Relaxed point defects in W2N8ZnNa8Sr (P1)

Each is one defect in a periodic cell, named by the atoms that it adds and removes. Nearby atoms may have rearranged, and its site needn't be the most stable one. Unless it was free, the lattice is the bulk crystal's, which may come from another functional.

One Na vacancy (N24Na23Sr3W6Zn3, charge -1), loosely relaxed in r2SCAN:
59
Lattice="7.4915 -0.3923 -6.2361 -3.7205 -6.1052 -6.656 -4.2925 6.3123 -6.5146" pbc="T T T"
Na -2.009 -0.688 -16.121
Zn 1.412 -1.038 -16.045
Na -0.661 1.792 -15.65
N -0.109 -2.445 -15.432
N -2.877 1.31 -15.267
N 1.769 0.793 -15.052
Na -4.254 -0.494 -13.936
Na 2.973 -1.153 -13.732
Na 1.05 3.41 -13.747
Na -2.105 1.167 -13.023
Na -6.537 1.06 -12.887
N -0.115 -4.01 -12.727
Na 1.995 -5.34 -12.615
Na -0.278 -1.735 -12.576
Na 1.123 0.639 -12.64
N 3.329 1.877 -12.591
N -2.528 -1.021 -12.193
N -5.66 -0.933 -11.768
N 1.115 4.807 -11.773
N -0.415 2.264 -11.581
N 3.691 -3.927 -11.536
N 2.034 -1.207 -11.402
W -3.992 -1.815 -11.315
W -0.469 4.1 -11.067
W 3.7 -2.121 -10.965
Na 1.195 -3.483 -10.828
Na -2.71 2.231 -10.806
Sr 2.06 2.472 -10.614
Na -1.68 -0.731 -9.933
N -3.844 -1.764 -9.468
Zn 1.534 -0.871 -9.47
Zn -2.39 5.056 -9.38
N -0.377 4.116 -9.183
N 3.98 -2.205 -9.13
Na -3.89 -4.006 -9.037
Na -0.447 1.745 -8.96
N -4.005 3.84 -8.997
N 0.002 -2.267 -8.941
N -1.644 -5.251 -8.825
N -2.609 1.099 -8.607
N 2.003 0.935 -8.499
W -0.096 -4.103 -8.306
N 5.117 0.989 -8.324
W -4.088 2.076 -8.198
W 3.615 1.932 -7.911
Na -2.184 -2.07 -7.595
Na 3.457 -0.839 -7.282
Na 1.006 3.231 -7.161
Na 0.507 -1.634 -6.585
Na -3.638 4.55 -6.574
N -0.084 -4.004 -6.446
Na -1.915 1.047 -6.319
N -2.191 -1.073 -5.46
N -0.319 2.467 -5.181
N 2.209 -1.324 -5.02
Sr 1.812 1.18 -4.761
Sr -1.287 -3.358 -4.405
Na -2.493 2.604 -4.256
Na -1.523 -0.429 -3.218

One interstitial N atom (N25Na24Sr3W6Zn3, charge +1), loosely relaxed in r2SCAN:
61
Lattice="7.4915 -0.3923 -6.2361 -3.7205 -6.1052 -6.656 -4.2925 6.3123 -6.5146" pbc="T T T"
Na -2.081 -0.492 -16.484
N -0.116 -1.805 -16.142
Na -0.614 1.728 -15.498
N -0.153 -2.766 -15.365
N 1.811 0.957 -15.062
N -2.799 1.161 -15.114
Na -4.422 -0.765 -14.185
Na 1.04 3.402 -13.84
Na -6.494 1.002 -12.869
Na 1.931 -5.418 -12.785
Na 0.053 -1.916 -12.805
Na -2.158 0.903 -12.84
N -0.35 -4.245 -12.741
Na 1.133 0.615 -12.712
N 3.341 1.944 -12.574
N -2.369 -1.306 -12.077
N 1.012 4.825 -11.999
N -5.577 -0.939 -11.814
N 3.66 -4.046 -11.704
N -0.447 2.27 -11.709
N 1.967 -1.337 -11.522
W -3.971 -1.904 -11.317
W 3.649 -2.227 -11.133
W -0.461 4.083 -11.131
Na -2.758 2.498 -10.876
Sr -1.627 -3.669 -10.753
Na 1.369 -3.824 -10.743
Sr 1.938 2.394 -10.598
Zn -5.805 -0.177 -10.027
Na -1.751 -0.604 -9.802
Zn 1.418 -1.089 -9.61
N -3.74 -1.901 -9.475
N 3.973 -2.321 -9.317
N 0.014 3.976 -9.331
Na -4.102 -4.144 -9.036
N -0.014 -2.487 -8.997
Na -0.47 1.744 -9.05
N -4.084 4.048 -8.94
N -1.618 -5.239 -8.722
N -2.621 1.285 -8.675
N 1.828 0.574 -8.456
N 4.952 0.811 -8.432
W -0.008 -4.237 -8.158
W -4.06 2.273 -8.188
W 3.415 1.576 -7.911
Na -4.173 -0.539 -7.598
Na -2.363 -2.582 -7.515
Na 3.239 -1.297 -7.358
Na 1.041 3.303 -7.241
Na 0.273 -1.725 -6.6
Na -1.951 1.047 -6.4
N -0.055 -4.045 -6.318
Na -3.963 4.701 -6.338
Na 1.232 0.572 -6.024
N -2.283 -1.121 -5.675
N -0.302 2.365 -5.157
N 2.119 -1.361 -4.955
Sr -1.338 -3.294 -4.363
Na -2.588 2.6 -4.418
Na -1.611 -0.484 -3.395
Zn 1.597 -0.916 -3.072

One interstitial N atom (N25Na24Sr3W6Zn3, charge +3), loosely relaxed in r2SCAN:
61
Lattice="7.4915 -0.3923 -6.2361 -3.7205 -6.1052 -6.656 -4.2925 6.3123 -6.5146" pbc="T T T"
Na -1.367 -0.309 -16.701
N -0.139 -2.575 -15.611
N 2.03 0.589 -15.089
N -2.922 0.899 -15.018
Na -0.909 1.953 -14.811
Na -2.002 -1.626 -14.388
Na -4.592 -0.915 -14.189
Na 1.377 3.857 -14.014
Na 1.96 -5.255 -12.977
N -0.22 -4.215 -12.908
Na 1.461 0.268 -12.832
Na -6.53 0.83 -12.796
Na 0.059 -1.98 -12.617
N 3.256 1.867 -12.616
Na -2.724 0.66 -12.484
N -0.404 1.704 -12.308
N -2.301 -1.515 -12.009
N -0.683 2.799 -11.959
N 1.126 4.992 -11.983
N -5.51 -1.092 -11.883
N 3.604 -4.241 -11.582
W -3.971 -2.086 -11.368
N 1.965 -1.488 -11.392
W 3.617 -2.389 -11.074
W -0.411 4.576 -11.054
Sr -1.578 -3.952 -10.884
Na -2.88 3.009 -10.878
Sr -5.818 2.588 -10.759
Na 1.358 -4.009 -10.683
Sr 1.764 2.313 -10.625
Zn -5.848 -0.897 -9.749
Na -1.772 -0.73 -9.68
Zn 1.363 -1.068 -9.552
N -3.923 -2.012 -9.492
N 0.013 4.03 -9.384
N 4.12 -2.436 -9.286
N 0.03 -2.616 -9.002
N -4.083 3.929 -9.017
N -1.738 -5.227 -8.585
N 1.868 0.736 -8.634
N 4.919 0.788 -8.555
N -2.458 1.271 -8.583
W -4.022 2.122 -8.229
W -0.054 -4.303 -8.093
W 3.476 1.788 -8.089
Na -0.386 2.134 -8.093
Na 3.444 -0.977 -7.622
Na -3.965 -0.69 -7.609
Na -2.649 -2.981 -7.506
Na -0.205 -1.672 -6.683
Na -3.744 4.516 -6.417
N -0.062 -3.984 -6.266
Na 1.275 0.652 -6.333
Na -2.138 0.937 -6.21
N -2.406 -1.318 -5.779
N -0.329 2.169 -5.162
N 2.237 -0.804 -4.694
Na -2.684 2.644 -4.408
Na -1.603 -0.491 -3.659
Zn 1.402 -0.832 -2.868
Na -0.434 1.801 -2.631

One interstitial N atom (N25Na24Sr3W6Zn3, charge -1), loosely relaxed in r2SCAN:
61
Lattice="7.4915 -0.3923 -6.2361 -3.7205 -6.1052 -6.656 -4.2925 6.3123 -6.5146" pbc="T T T"
Na -1.882 -0.759 -16.192
Zn 1.3 -1.033 -15.992
N -0.111 -2.378 -15.387
Na -0.632 1.718 -15.38
N -2.805 1.035 -15.077
N 1.731 0.792 -15.014
Na -4.47 -0.888 -14.04
Na 0.988 3.45 -13.752
Na -2.177 0.934 -12.783
Na 1.957 -5.485 -12.733
Na -0.062 -1.742 -12.697
Na -6.48 0.897 -12.732
N -0.088 -4.054 -12.643
Na 1.148 0.609 -12.638
N 3.291 1.889 -12.553
N -2.4 -1.241 -12.034
N 1.19 4.794 -11.816
N 3.712 -4.092 -11.675
N -0.463 2.355 -11.749
N -5.618 -1.035 -11.647
N 1.996 -1.392 -11.518
W -3.95 -1.937 -11.244
W 3.666 -2.274 -11.099
W -0.435 4.15 -11.123
Na 1.396 -3.976 -10.755
Sr -1.655 -3.861 -10.764
Na -2.747 2.558 -10.82
Sr 1.927 2.364 -10.518
Zn 1.181 -1.283 -9.742
Na -1.708 -0.654 -9.727
N -3.606 -2.052 -9.431
N 4.072 -2.372 -9.29
N -0.138 3.99 -9.296
N -0.11 -2.73 -9.081
Na -0.566 1.778 -8.952
N -4.101 3.913 -8.972
Na -4.022 -4.214 -8.882
N -2.705 1.184 -8.656
N -1.649 -5.422 -8.623
N 1.053 0.114 -8.402
N 5.032 0.903 -8.367
N 2.003 1.179 -8.314
W -4.156 2.148 -8.175
W -0.04 -4.386 -8.142
W 3.639 1.972 -7.843
Na 3.302 -0.882 -7.72
Na -4.254 -0.711 -7.619
Na -2.246 -2.6 -7.464
Na 1.16 3.391 -7.254
Na 0.496 -1.774 -6.747
Na -1.935 1 -6.403
Na -3.889 4.61 -6.406
N -0.061 -4.059 -6.31
Na 1.256 0.637 -6.157
N -2.303 -1.146 -5.653
N -0.281 2.37 -5.222
N 2.191 -1.223 -4.963
Sr -1.364 -3.432 -4.319
Na -2.572 2.6 -4.33
Na -1.605 -0.445 -3.413
Zn 1.636 -1.033 -3.034

Na in place of one Sr atom (N24Na25Sr2W6Zn3, charge -1), loosely relaxed in r2SCAN:
60
Lattice="7.4915 -0.3923 -6.2361 -3.7205 -6.1052 -6.656 -4.2925 6.3123 -6.5146" pbc="T T T"
Na -1.956 -0.67 -16.2
Zn 1.294 -1.072 -16.031
Na -0.566 1.739 -15.62
N -0.165 -2.544 -15.443
N 1.683 0.732 -15.104
N -2.769 1.171 -15.047
Na -4.394 -0.702 -14.009
Na 0.956 3.389 -13.783
Na 0.062 -1.858 -12.888
N -0.261 -4.174 -12.785
Na -2.12 0.964 -12.773
Na 1.969 -5.417 -12.745
Na 1.147 0.575 -12.687
N 3.228 1.918 -12.707
Na -6.341 1.003 -12.461
N -2.421 -1.26 -12.08
N 1.104 4.817 -11.856
N -5.651 -1.126 -11.682
N 3.663 -4.04 -11.64
N -0.468 2.327 -11.621
N 1.989 -1.348 -11.52
W -3.961 -1.979 -11.282
W 3.675 -2.226 -11.089
W -0.468 4.15 -11.076
Na -2.901 2.624 -10.907
Sr -1.592 -3.741 -10.763
Na 1.385 -3.8 -10.719
Sr 1.976 2.455 -10.67
Na -1.73 -0.677 -9.764
Zn 1.558 -1.055 -9.555
N -3.624 -2.08 -9.464
N 3.874 -2.244 -9.243
N -0.183 4.089 -9.243
Na -0.559 1.819 -9.084
N -4.139 3.961 -9.05
Na -4.005 -4.305 -9.047
N 0.034 -2.482 -8.969
N -1.598 -5.26 -8.651
N -2.718 1.217 -8.728
N 1.932 0.81 -8.579
N 5.024 0.857 -8.407
W -4.214 2.162 -8.326
W 0.014 -4.217 -8.097
W 3.533 1.798 -7.977
Na -4.166 -0.661 -7.654
Na -2.397 -2.761 -7.371
Na 3.384 -0.997 -7.325
Na 1.153 3.385 -7.292
Na -3.801 4.646 -6.604
Na -2.047 1.087 -6.422
N -0.075 -4.034 -6.261
Na 0.082 -1.728 -6.293
Na 1.275 0.642 -6.223
N -2.285 -1.099 -5.655
N -0.246 2.315 -5.227
N 2.168 -1.24 -4.982
Na -1.414 -3.315 -4.295
Na -2.548 2.575 -4.32
Na -1.594 -0.58 -3.35
Zn 1.675 -0.965 -3.027
